Relaxed structures from a DFT study of interstitial C in Al2O3 (R-3c)

They can include metastable forms and reference structures, such as a clean host or a free molecule. Learned potentials proposed many of the starting structures, and made any amorphous part.

A periodic cell (Al76CO114), relaxed in HSE06:
191
Lattice="4.7596 10.9917 -4.3321 7.1393 -9.6178 -4.3321 -11.8989 -1.374 -4.3321" pbc="T T T"
Al -0.012 0.113 -11.081
Al 0.084 -2.497 -10.676
Al -2.391 1.396 -10.59
Al 2.4 1.388 -10.588
C -0.863 -4.494 -9.984
O 1.714 -2.81 -9.794
O -0.733 -1.089 -9.795
O -0.728 1.341 -9.764
O -3.101 -5.39 -9.717
O -3.086 -2.867 -9.728
O 4.048 -1.255 -9.743
O -3.304 0.011 -9.748
O 1.472 0.034 -9.748
O 6.227 -0.003 -9.739
O 4.045 1.264 -9.744
O -3.118 2.87 -9.745
O 1.658 2.874 -9.748
O -0.932 4.14 -9.743
O -3.117 5.386 -9.747
O -0.617 -3.416 -9.314
Al 0.09 -5.715 -8.863
Al -4.774 -5.502 -8.905
Al -2.368 -1.355 -8.908
Al 2.396 -1.355 -8.907
Al 7.141 -1.376 -8.905
Al 4.767 2.749 -8.904
Al -4.767 2.752 -8.901
Al 0.003 2.78 -8.905
Al -2.386 6.863 -8.899
Al -4.763 -8.223 -8.436
Al 2.385 -4.125 -8.411
Al -4.761 0.001 -8.422
Al 0.004 0.031 -8.434
Al 4.771 0.001 -8.417
Al 9.515 0.035 -8.436
Al -2.388 4.124 -8.421
Al 2.385 4.123 -8.424
Al -4.74 8.256 -8.44
Al -2.469 -4.101 -8.33
O -3.829 -9.58 -7.596
O -1.649 -8.366 -7.571
O -6.416 -8.334 -7.59
O 0.733 -6.836 -7.56
O -4.037 -6.747 -7.577
O -6.227 -5.493 -7.583
O -1.462 -5.484 -7.566
O 3.313 -5.507 -7.573
O -4.076 -4.225 -7.553
O 5.49 -4.234 -7.58
O -6.416 -2.64 -7.579
O 3.112 -2.633 -7.58
O 7.867 -2.638 -7.596
O -3.85 -1.362 -7.575
O 0.912 -1.382 -7.604
O 5.692 -1.374 -7.577
O 10.461 -1.305 -7.603
O -6.414 -0.123 -7.585
O -1.648 -0.1 -7.588
O 3.111 -0.114 -7.584
O 7.878 -0.112 -7.574
O -4.03 1.489 -7.582
O 0.731 1.496 -7.585
O 5.494 1.485 -7.576
O 10.244 1.528 -7.601
O -6.226 2.748 -7.568
O 3.304 2.744 -7.587
O -1.459 2.757 -7.579
O 8.058 2.755 -7.576
O -4.038 4.013 -7.581
O 0.729 4.014 -7.586
O 5.49 4.007 -7.581
O -1.656 5.606 -7.578
O 3.106 5.608 -7.582
O -3.837 6.87 -7.59
O 0.919 6.868 -7.578
O -1.653 8.127 -7.576
O -6.399 8.223 -7.622
O -4.028 9.731 -7.577
O 0.786 -4.297 -7.512
O -1.715 -2.615 -7.496
O -6.435 5.633 -7.549
Al 9.524 -2.756 -6.858
Al 0 -2.77 -6.761
Al -7.146 -6.859 -6.738
Al -2.381 -6.866 -6.737
Al 2.394 -6.885 -6.725
Al -4.775 -2.726 -6.718
Al 4.765 -2.746 -6.74
Al -7.145 1.345 -6.739
Al -2.373 1.375 -6.742
Al 2.381 1.372 -6.744
Al 7.144 1.375 -6.734
Al -4.758 5.499 -6.725
Al -0.004 5.495 -6.74
Al 4.755 5.489 -6.741
Al -2.378 9.604 -6.728
Al 2.384 -9.625 -6.254
Al 4.759 -5.494 -6.262
Al -7.145 -1.397 -6.263
Al 2.377 -1.382 -6.261
Al -9.511 2.739 -6.262
Al -4.745 2.73 -6.261
Al -0.003 2.746 -6.262
Al 4.762 2.742 -6.261
Al -2.38 6.867 -6.254
Al 2.37 6.867 -6.263
Al 7.133 6.87 -6.258
Al -4.773 -5.489 -6.246
Al 0.006 -5.49 -6.233
Al -2.383 -1.371 -6.24
Al 7.156 -1.374 -6.246
O 4.033 -9.724 -5.415
O 1.66 -8.143 -5.408
O 6.412 -8.125 -5.423
O -0.918 -6.867 -5.411
O 3.84 -6.869 -5.415
O -3.114 -5.6 -5.414
O 1.656 -5.627 -5.398
O 6.408 -5.604 -5.418
O -5.5 -4.008 -5.404
O -0.731 -4.009 -5.406
O 4.031 -4.01 -5.415
O -8.068 -2.763 -5.42
O -3.318 -2.744 -5.397
O 1.457 -2.749 -5.415
O 6.224 -2.747 -5.415
O -10.245 -1.482 -5.43
O -5.494 -1.491 -5.411
O -0.724 -1.484 -5.411
O 4.034 -1.489 -5.418
O -7.867 0.048 -5.405
O -3.104 0.111 -5.413
O 1.651 0.106 -5.425
O 6.416 0.11 -5.414
O -5.67 1.347 -5.416
O -10.445 1.375 -5.422
O -0.919 1.372 -5.42
O 3.838 1.366 -5.423
O -7.874 2.485 -5.399
O -3.098 2.626 -5.417
O 1.648 2.627 -5.426
O 6.408 2.637 -5.409
O -5.426 4.204 -5.387
O -0.731 4.229 -5.417
O 4.036 4.223 -5.437
O -3.291 5.496 -5.41
O 1.446 5.488 -5.431
O 6.207 5.503 -5.404
O -0.729 6.756 -5.415
O 4.021 6.757 -5.413
O 1.653 8.357 -5.415
O 6.4 8.356 -5.413
O 3.836 9.632 -5.437
Al 4.763 -8.23 -4.576
Al -2.385 -4.118 -4.569
Al 2.378 -4.125 -4.574
Al -9.528 -0.001 -4.581
Al -4.747 -0.011 -4.571
Al 0 -0.003 -4.581
Al 4.76 -0.003 -4.578
Al -2.381 4.116 -4.574
Al 2.377 4.101 -4.596
Al 4.741 8.253 -4.61
Al 2.379 -6.87 -4.085
Al -4.765 -2.753 -4.083
Al -0.002 -2.746 -4.101
Al 4.753 -2.748 -4.092
Al -7.146 1.282 -4.091
Al -2.376 1.373 -4.094
Al 2.38 1.361 -4.097
Al -0.005 5.482 -4.101
Al 4.75 5.489 -4.093
O 3.102 -2.862 -3.25
O 0.728 -1.264 -3.254
O -1.457 0.002 -3.255
O 3.301 -0.014 -3.26
O 0.727 1.258 -3.258
O 3.106 2.829 -3.256
O -1.649 2.857 -3.252
O 0.911 4.114 -3.251
O 3.066 5.317 -3.344
O 3.102 -5.382 -3.244
O 0.917 -4.123 -3.247
O -1.652 -2.862 -3.249
O -4.027 -1.267 -3.246
O -6.206 -0.031 -3.241
O -4.025 1.253 -3.246
Al -2.375 -1.374 -2.414
Al 2.373 -1.376 -2.417
Al 0.001 2.745 -2.415
Al 0.002 0.009 -1.938

A periodic cell (Al76CO114, charge +1, net moment 1 μB), relaxed in HSE06:
191
Lattice="4.7596 10.9917 -4.3321 7.1393 -9.6178 -4.3321 -11.8989 -1.374 -4.3321" pbc="T T T"
Al 0.002 0.001 -11.053
Al 0 -2.748 -10.59
Al -2.383 1.365 -10.583
Al 2.378 1.369 -10.572
O -3.108 -5.383 -9.754
O -3.111 -2.863 -9.758
O 1.651 -2.858 -9.752
O 6.225 0 -9.758
O -0.925 -4.116 -9.748
O -0.731 -1.27 -9.733
O 4.036 -1.259 -9.747
O -3.308 -0.011 -9.749
O 1.452 -0.006 -9.731
O -0.738 1.246 -9.728
O 4.032 1.263 -9.739
O -3.112 2.851 -9.749
O 1.653 2.855 -9.735
O -0.927 4.101 -9.744
O -3.119 5.361 -9.74
Al -4.762 -5.506 -8.914
Al 0.001 -5.491 -8.914
Al -2.383 -1.385 -8.917
Al 2.384 -1.376 -8.908
Al 7.145 -1.373 -8.923
Al -4.762 2.75 -8.906
Al 0 2.735 -8.902
Al 4.754 2.748 -8.903
Al -2.411 6.852 -8.901
Al -4.753 -8.251 -8.41
Al -2.395 -4.129 -8.426
Al 2.395 -4.123 -8.435
Al -4.786 0.015 -8.448
Al -0.018 -0.013 -8.399
Al 4.761 0 -8.424
Al 9.532 0.002 -8.415
Al -2.383 4.11 -8.423
Al 2.377 4.13 -8.427
Al -4.763 8.253 -8.401
O -3.833 -9.618 -7.559
O -6.407 -8.369 -7.574
O -1.649 -8.353 -7.568
O -4.033 -6.77 -7.577
O 0.728 -6.754 -7.575
O -6.226 -5.518 -7.592
O -1.46 -5.492 -7.578
O 3.309 -5.494 -7.582
O -4.061 -4.266 -7.609
O 0.741 -4.245 -7.603
O 5.496 -4.234 -7.593
O -6.444 -2.647 -7.597
O -1.685 -2.635 -7.563
O 3.124 -2.635 -7.596
O 7.881 -2.635 -7.608
O -3.933 -1.41 -7.625
O 0.922 -1.391 -7.562
O 5.692 -1.376 -7.596
O 10.44 -1.375 -7.592
O -6.414 -0.106 -7.582
O 3.11 -0.112 -7.578
O 7.876 -0.12 -7.605
O -4.044 1.498 -7.606
O 0.723 1.476 -7.565
O 5.486 1.489 -7.588
O 10.254 1.479 -7.579
O -1.455 2.74 -7.577
O 8.065 2.736 -7.583
O -6.221 2.752 -7.584
O 3.299 2.765 -7.573
O -4.035 4.012 -7.585
O 0.733 4.016 -7.58
O 5.483 4.016 -7.581
O -6.421 5.608 -7.592
O -1.658 5.6 -7.58
O 3.113 5.704 -7.596
O -3.841 6.87 -7.578
O 0.972 6.894 -7.574
O -6.419 8.133 -7.576
O -1.655 8.125 -7.577
O -4.028 9.733 -7.563
O -1.69 -0.143 -7.547
Al -4.857 -2.829 -6.761
Al -0.003 -2.793 -6.802
Al 4.775 -2.752 -6.752
Al 7.136 1.366 -6.752
Al -7.138 -6.888 -6.736
Al -2.384 -6.874 -6.742
Al 2.386 -6.866 -6.739
Al 9.52 -2.748 -6.74
Al -7.132 1.385 -6.729
Al -2.401 1.378 -6.747
Al 2.386 1.377 -6.733
Al -4.763 5.494 -6.744
Al -0.024 5.486 -6.75
Al 4.76 5.498 -6.735
Al -2.38 9.617 -6.736
Al 2.364 -9.606 -6.26
Al -4.783 -5.523 -6.266
Al 0.013 -5.508 -6.265
Al 4.778 -5.513 -6.272
Al -7.147 -1.351 -6.252
Al -2.699 -1.362 -6.308
Al 2.411 -1.381 -6.262
Al 7.139 -1.377 -6.27
Al -0.002 2.744 -6.255
Al -4.759 2.753 -6.259
Al 4.764 2.757 -6.261
Al -2.381 6.873 -6.257
Al -9.519 2.751 -6.245
Al 2.311 6.774 -6.183
Al 7.152 6.863 -6.243
O -3.498 -2.888 -5.489
O -3.247 0.215 -5.479
O 4.005 6.802 -5.474
O 1.686 8.352 -5.484
O 4.027 -9.725 -5.412
O 1.646 -8.133 -5.41
O 6.43 -8.129 -5.392
O -0.926 -6.856 -5.402
O 3.845 -6.877 -5.417
O -3.118 -5.625 -5.425
O 1.664 -5.625 -5.416
O 6.418 -5.616 -5.418
O -5.571 -4.064 -5.429
O -0.686 -3.991 -5.446
O 4.077 -4.029 -5.424
O 1.593 -2.822 -5.421
O 6.226 -2.751 -5.43
O -8.062 -2.741 -5.403
O -10.23 -1.477 -5.374
O -5.521 -1.486 -5.411
O 4.048 -1.493 -5.424
O -7.873 0.126 -5.407
O 1.705 0.126 -5.397
O 6.403 0.114 -5.44
O -10.433 1.379 -5.4
O -5.71 1.4 -5.41
O -0.923 1.36 -5.403
O 3.857 1.387 -5.411
O -7.876 2.65 -5.411
O 1.654 2.632 -5.408
O 6.408 2.642 -5.426
O -3.103 2.663 -5.421
O -5.487 4.238 -5.423
O -0.73 4.229 -5.42
O 4.018 4.255 -5.426
O 1.436 5.449 -5.401
O -3.3 5.501 -5.418
O 6.202 5.5 -5.411
O -0.714 6.755 -5.432
O 6.42 8.35 -5.4
O 3.836 9.614 -5.438
O -0.323 -1.474 -5.299
C -1.597 -1.656 -4.836
Al -2.391 -4.135 -4.669
Al 4.769 -8.237 -4.564
Al 2.476 -4.195 -4.584
Al -9.512 0.011 -4.55
Al -4.808 0.022 -4.569
Al 4.767 -0.007 -4.58
Al -2.376 4.131 -4.579
Al 2.382 4.103 -4.551
Al 4.763 8.246 -4.574
Al 0.107 0.136 -4.492
Al 2.378 -6.896 -4.092
Al -4.79 -2.758 -4.107
Al 0.316 -2.756 -4.089
Al 4.763 -2.761 -4.104
Al -7.151 1.39 -4.087
Al -2.396 1.394 -4.104
Al 2.442 1.39 -4.083
Al -0.002 5.485 -4.087
Al 4.763 5.489 -4.085
O -1.566 -2.508 -3.674
O 3.12 -5.41 -3.253
O -4.021 -1.252 -3.275
O -1.64 2.865 -3.251
O 3.11 5.395 -3.263
O 0.963 -4.152 -3.229
O 3.126 -2.878 -3.235
O 0.807 -1.239 -3.177
O -6.224 0.008 -3.245
O 3.322 0.008 -3.236
O -1.414 0.092 -3.195
O -4.036 1.268 -3.241
O 0.788 1.294 -3.22
O 3.125 2.876 -3.245
O 0.929 4.121 -3.239
Al 2.434 -1.371 -2.366
Al -2.393 -1.27 -2.387
Al 0.008 2.758 -2.388
Al 0.037 0.008 -1.875

A periodic cell (Al76CO114, charge +2), relaxed in HSE06:
191
Lattice="4.7596 10.9917 -4.3321 7.1393 -9.6178 -4.3321 -11.8989 -1.374 -4.3321" pbc="T T T"
Al 0.004 -0.018 -11.097
Al 0.006 -2.755 -10.602
Al -2.381 1.37 -10.587
Al 2.38 1.365 -10.583
O -3.106 -5.381 -9.752
O -0.92 -4.121 -9.758
O -3.096 -2.858 -9.763
O 1.651 -2.862 -9.751
O -0.729 -1.271 -9.771
O -3.297 -0.006 -9.752
O 1.455 -0.016 -9.762
O -0.727 1.248 -9.765
O 1.652 2.846 -9.753
O -3.1 2.853 -9.752
O -0.908 4.109 -9.766
O 4.038 -1.256 -9.736
O 6.215 0.016 -9.745
O 4.027 1.265 -9.738
O -3.058 5.37 -9.747
O -5.275 6.903 -9.642
Al -4.756 -5.484 -8.92
Al 0.001 -5.496 -8.912
Al -2.376 -1.375 -8.917
Al 2.382 -1.378 -8.91
Al 7.135 -1.353 -8.903
Al -4.741 2.731 -8.907
Al -0.001 2.739 -8.93
Al 4.745 2.752 -8.894
Al -2.346 6.862 -8.889
Al -4.758 -8.231 -8.425
Al -2.38 -4.124 -8.439
Al 2.378 -4.117 -8.421
Al -4.764 -0.011 -8.421
Al 0.001 0.004 -8.447
Al 4.75 0.004 -8.414
Al 9.484 -0.018 -8.369
Al -2.367 4.127 -8.431
Al 2.383 4.099 -8.423
Al -4.718 8.227 -8.359
O -3.84 -9.627 -7.599
O -6.409 -8.362 -7.587
O -1.653 -8.36 -7.585
O -4.03 -6.757 -7.601
O 0.722 -6.747 -7.577
O -6.212 -5.496 -7.587
O -1.462 -5.489 -7.573
O 3.299 -5.478 -7.576
O -4.022 -4.228 -7.579
O 0.72 -4.227 -7.572
O 5.489 -4.212 -7.591
O -6.413 -2.642 -7.577
O -1.652 -2.634 -7.582
O 3.097 -2.629 -7.576
O 7.881 -2.623 -7.595
O -3.831 -1.384 -7.576
O 0.915 -1.367 -7.583
O 5.684 -1.367 -7.584
O 10.478 -1.389 -7.647
O -6.423 -0.128 -7.579
O -1.641 -0.117 -7.582
O 3.091 -0.109 -7.569
O 7.857 -0.105 -7.571
O -4.03 1.479 -7.59
O 0.728 1.486 -7.591
O 5.481 1.484 -7.571
O 10.252 1.471 -7.623
O -6.209 2.713 -7.571
O 3.297 2.747 -7.577
O -1.448 2.758 -7.608
O 8.058 2.754 -7.576
O -4.019 4.004 -7.583
O 0.742 4.028 -7.587
O 5.479 4.002 -7.577
O -6.386 5.537 -7.562
O -1.615 5.616 -7.588
O 3.109 5.67 -7.6
O 1.017 6.937 -7.573
O -6.407 8.095 -7.626
O -1.623 8.139 -7.572
O -4.025 9.729 -7.567
O -3.792 6.866 -7.539
Al -2.386 -6.886 -6.756
Al -4.763 -2.752 -6.751
Al 9.53 -2.756 -6.754
Al -0.004 -2.735 -6.803
Al -2.383 1.389 -6.774
Al -7.119 -6.885 -6.739
Al 2.375 -6.842 -6.738
Al 4.759 -2.735 -6.744
Al -7.147 1.357 -6.731
Al 2.367 1.381 -6.745
Al 7.132 1.381 -6.728
Al -4.728 5.479 -6.723
Al 0.019 5.514 -6.74
Al 4.762 5.464 -6.723
Al -2.376 9.616 -6.729
Al -4.781 -5.508 -6.288
Al -0.005 -5.506 -6.264
Al 4.746 -5.475 -6.264
Al -7.115 -1.364 -6.251
Al -2.386 -1.363 -6.265
Al 2.382 -1.369 -6.259
Al 7.14 -1.373 -6.254
Al -9.513 2.745 -6.253
Al -4.767 2.748 -6.259
Al 0 2.787 -6.292
Al 2.301 -9.565 -6.249
Al 4.759 2.714 -6.248
Al 7.195 6.816 -6.249
Al -2.364 6.878 -6.247
Al 2.381 6.854 -6.181
O -0.952 1.439 -5.472
O 3.962 -9.666 -5.413
O 1.623 -8.1 -5.408
O 6.382 -8.047 -5.423
O -0.938 -6.86 -5.406
O 3.821 -6.847 -5.416
O -3.143 -5.658 -5.442
O 1.638 -5.59 -5.409
O 6.406 -5.575 -5.431
O -5.45 -4.008 -5.408
O -0.771 -4.001 -5.391
O 4.033 -4 -5.414
O -8.004 -2.727 -5.38
O -3.245 -2.743 -5.366
O 1.46 -2.749 -5.4
O 6.219 -2.739 -5.417
O -10.236 -1.485 -5.412
O -5.461 -1.486 -5.422
O -0.717 -1.489 -5.372
O 4.026 -1.489 -5.415
O -7.862 0.108 -5.41
O -3.112 0.13 -5.432
O 1.6 0.066 -5.359
O 6.411 0.106 -5.406
O 3.814 1.339 -5.41
O -10.451 1.366 -5.431
O -5.687 1.375 -5.415
O -7.869 2.632 -5.409
O 1.637 2.615 -5.421
O 6.411 2.62 -5.41
O -3.119 2.661 -5.425
O -5.482 4.233 -5.405
O 4.025 4.165 -5.408
O -0.726 4.256 -5.427
O -3.294 5.507 -5.409
O 1.457 5.488 -5.414
O 6.228 5.467 -5.416
O 4.007 6.589 -5.35
O -0.7 6.779 -5.43
O 1.685 8.416 -5.409
Al -2.452 -4.237 -4.665
Al -0.102 0.102 -4.674
Al 4.73 -8.207 -4.561
Al 2.409 -4.138 -4.562
Al -9.504 0.005 -4.56
Al -4.765 0.018 -4.588
Al 4.76 -0.019 -4.57
Al -2.375 4.149 -4.582
Al 2.372 4.093 -4.571
Al 4.935 8.02 -4.578
Al 0.055 -2.832 -4.216
Al 2.363 -6.868 -4.085
Al -4.751 -2.729 -4.097
Al 4.765 -2.75 -4.098
Al 2.391 1.349 -4.093
Al -7.14 1.383 -4.09
Al -2.428 1.446 -4.129
Al 4.749 5.4 -4.07
Al -0.001 5.514 -4.097
O -4.054 -1.23 -3.27
O -1.469 0.088 -3.334
O -4.051 1.284 -3.254
O 0.718 1.264 -3.278
O -1.658 2.893 -3.267
O 0.922 4.135 -3.265
O 3.121 -5.39 -3.247
O 0.925 -4.136 -3.24
O 3.114 -2.865 -3.243
O -6.229 0.009 -3.245
O 3.271 -0.039 -3.23
O 3.098 2.836 -3.244
O 3.105 5.349 -3.231
O -1.349 -2.628 -2.886
O 0.583 -1.478 -2.902
Al -2.509 -1.133 -2.413
Al -0.023 2.839 -2.419
Al 2.479 -1.425 -2.289
C -0.355 -2.118 -1.954
Al 0.076 0.25 -1.925
O -0.993 -1.073 -1.261

A periodic cell (Al76CO114, charge +3, net moment 1 μB), relaxed in HSE06:
191
Lattice="4.7596 10.9917 -4.3321 7.1393 -9.6178 -4.3321 -11.8989 -1.374 -4.3321" pbc="T T T"
Al 0.006 0.004 -11.081
Al 0.009 -2.758 -10.602
Al -2.381 1.39 -10.588
Al 2.377 1.364 -10.583
O -3.117 -2.866 -9.766
O -0.72 -1.265 -9.769
O -3.317 0.001 -9.765
O -0.728 1.263 -9.752
O -0.917 4.133 -9.752
O -3.088 5.4 -9.758
O -3.112 -5.375 -9.737
O -0.925 -4.116 -9.739
O 1.646 -2.863 -9.749
O 4.029 -1.265 -9.744
O 1.452 -0.012 -9.737
O 6.211 -0.001 -9.747
O 4.027 1.258 -9.741
O 1.649 2.848 -9.743
O -3.105 2.871 -9.748
Al -2.376 -1.376 -9.051
Al -4.769 -5.501 -8.921
Al 0.004 -5.508 -8.922
Al 2.383 -1.386 -8.918
Al 7.129 -1.371 -8.907
Al -0.011 2.748 -8.913
Al 4.764 2.737 -8.896
Al -4.755 2.752 -8.907
Al -2.376 6.875 -8.903
Al -4.791 0.02 -8.451
Al -4.753 -8.241 -8.413
Al -2.379 -4.127 -8.434
Al 2.396 -4.137 -8.449
Al 0.01 0.013 -8.442
Al 4.746 -0.004 -8.417
Al 9.52 0.005 -8.363
Al 2.376 4.04 -8.416
Al -2.38 4.133 -8.433
Al -4.757 8.244 -8.414
O -3.831 -9.616 -7.575
O -1.645 -8.361 -7.576
O -6.406 -8.349 -7.577
O 0.733 -6.772 -7.578
O -4.029 -6.74 -7.585
O -6.206 -5.47 -7.577
O -1.454 -5.488 -7.567
O 3.308 -5.502 -7.592
O 0.745 -4.277 -7.604
O 5.483 -4.227 -7.591
O -6.48 -2.641 -7.606
O -1.656 -2.603 -7.581
O 3.083 -2.639 -7.588
O 7.867 -2.635 -7.598
O -3.887 -1.41 -7.614
O 5.675 -1.378 -7.588
O 10.439 -1.378 -7.583
O -6.414 -0.123 -7.571
O -1.669 -0.063 -7.636
O 3.081 -0.123 -7.579
O 7.862 -0.118 -7.582
O -4.035 1.486 -7.595
O 0.721 1.489 -7.577
O 5.48 1.479 -7.58
O 10.247 1.491 -7.572
O -6.215 2.744 -7.579
O 3.303 2.73 -7.565
O -1.45 2.77 -7.585
O 8.062 2.753 -7.576
O -4.026 4.012 -7.59
O 0.738 4.015 -7.58
O 5.486 4 -7.576
O -6.417 5.609 -7.595
O -1.634 5.626 -7.604
O 3.119 5.611 -7.56
O -3.834 6.868 -7.588
O 1.006 6.894 -7.591
O -6.414 8.13 -7.592
O -1.667 8.135 -7.573
O -4.034 9.727 -7.574
O -4.004 -4.186 -7.535
O 0.856 -1.381 -7.534
Al -2.376 -6.887 -6.754
Al -4.9 -2.756 -6.842
Al 0.018 -2.848 -6.835
Al 4.746 -2.747 -6.76
Al -2.391 1.441 -6.753
Al 7.129 1.378 -6.753
Al -4.758 5.493 -6.755
Al -7.126 -6.867 -6.743
Al 2.393 -6.873 -6.745
Al 9.513 -2.755 -6.745
Al -7.136 1.378 -6.734
Al 2.365 1.366 -6.73
Al -0.015 5.479 -6.738
Al 4.776 5.464 -6.709
Al -2.397 9.624 -6.725
Al -2.464 -1.226 -6.534
Al -4.757 -5.503 -6.272
Al 0.02 -5.546 -6.269
Al 4.766 -5.504 -6.273
Al -7.155 -1.351 -6.255
Al 2.371 -1.365 -6.272
Al 7.119 -1.377 -6.27
Al 4.753 2.738 -6.251
Al -4.769 2.75 -6.264
Al 0.006 2.751 -6.257
Al -2.386 6.87 -6.253
Al 2.337 -9.603 -6.246
Al -9.52 2.748 -6.242
Al 7.158 6.864 -6.245
Al 2.32 6.797 -6.144
O -3.124 0.117 -5.465
O 4.011 6.797 -5.466
O 3.997 -9.705 -5.375
O 1.643 -8.127 -5.414
O 6.413 -8.12 -5.394
O -0.93 -6.873 -5.397
O 3.837 -6.87 -5.422
O -3.114 -5.646 -5.43
O 1.659 -5.615 -5.419
O 6.407 -5.604 -5.415
O -5.388 -3.962 -5.404
O -0.691 -4.014 -5.404
O 4.041 -4.016 -5.431
O 1.442 -2.755 -5.439
O -8.041 -2.746 -5.42
O 6.215 -2.743 -5.411
O -10.235 -1.489 -5.408
O -5.414 -1.525 -5.429
O 4.012 -1.494 -5.431
O -7.862 0.111 -5.405
O 1.614 0.098 -5.405
O 6.397 0.11 -5.418
O -10.44 1.378 -5.401
O -5.683 1.371 -5.418
O -0.927 1.37 -5.41
O 3.821 1.366 -5.412
O -7.869 2.634 -5.412
O -3.109 2.639 -5.422
O 1.646 2.625 -5.402
O 6.402 2.637 -5.415
O -5.487 4.233 -5.429
O -0.733 4.233 -5.422
O 4.026 4.24 -5.409
O -3.3 5.496 -5.425
O 1.436 5.456 -5.397
O 6.211 5.501 -5.407
O -0.712 6.761 -5.442
O 1.672 8.362 -5.441
O 6.412 8.359 -5.43
O 3.828 9.635 -5.415
O -0.965 -1.469 -5.263
O -2.918 -2.616 -5.209
Al 4.76 -8.218 -4.555
Al -2.309 -4.35 -4.567
Al 2.442 -4.182 -4.583
Al -9.515 0.005 -4.561
Al -4.759 0.015 -4.58
Al 4.738 -0.005 -4.59
Al -2.378 4.129 -4.58
Al 4.764 8.25 -4.574
C -1.982 -1.952 -4.471
Al 0.031 0.113 -4.479
Al 2.38 4.099 -4.546
Al 2.378 -6.884 -4.087
Al 0.257 -2.81 -4.071
Al 4.737 -2.76 -4.124
Al -7.138 1.369 -4.089
Al -2.387 1.407 -4.094
Al 2.401 1.386 -4.078
Al -0.009 5.487 -4.08
Al 4.764 5.484 -4.072
Al -4.809 -2.742 -4.009
O -1.535 -2.68 -3.413
O 3.126 -5.392 -3.254
O 3.089 -2.868 -3.271
O 0.739 -1.256 -3.268
O -6.212 -0.015 -3.258
O -4.028 1.25 -3.257
O -1.642 2.869 -3.253
O 3.108 5.39 -3.253
O 0.957 -4.175 -3.231
O -4.028 -1.268 -3.22
O 3.294 0.006 -3.246
O -1.451 0.062 -3.197
O 0.749 1.277 -3.217
O 3.114 2.864 -3.241
O 0.925 4.124 -3.236
Al 2.401 -1.369 -2.396
Al 0.001 2.767 -2.387
Al -2.421 -1.232 -2.269
Al 0.018 0.027 -1.867
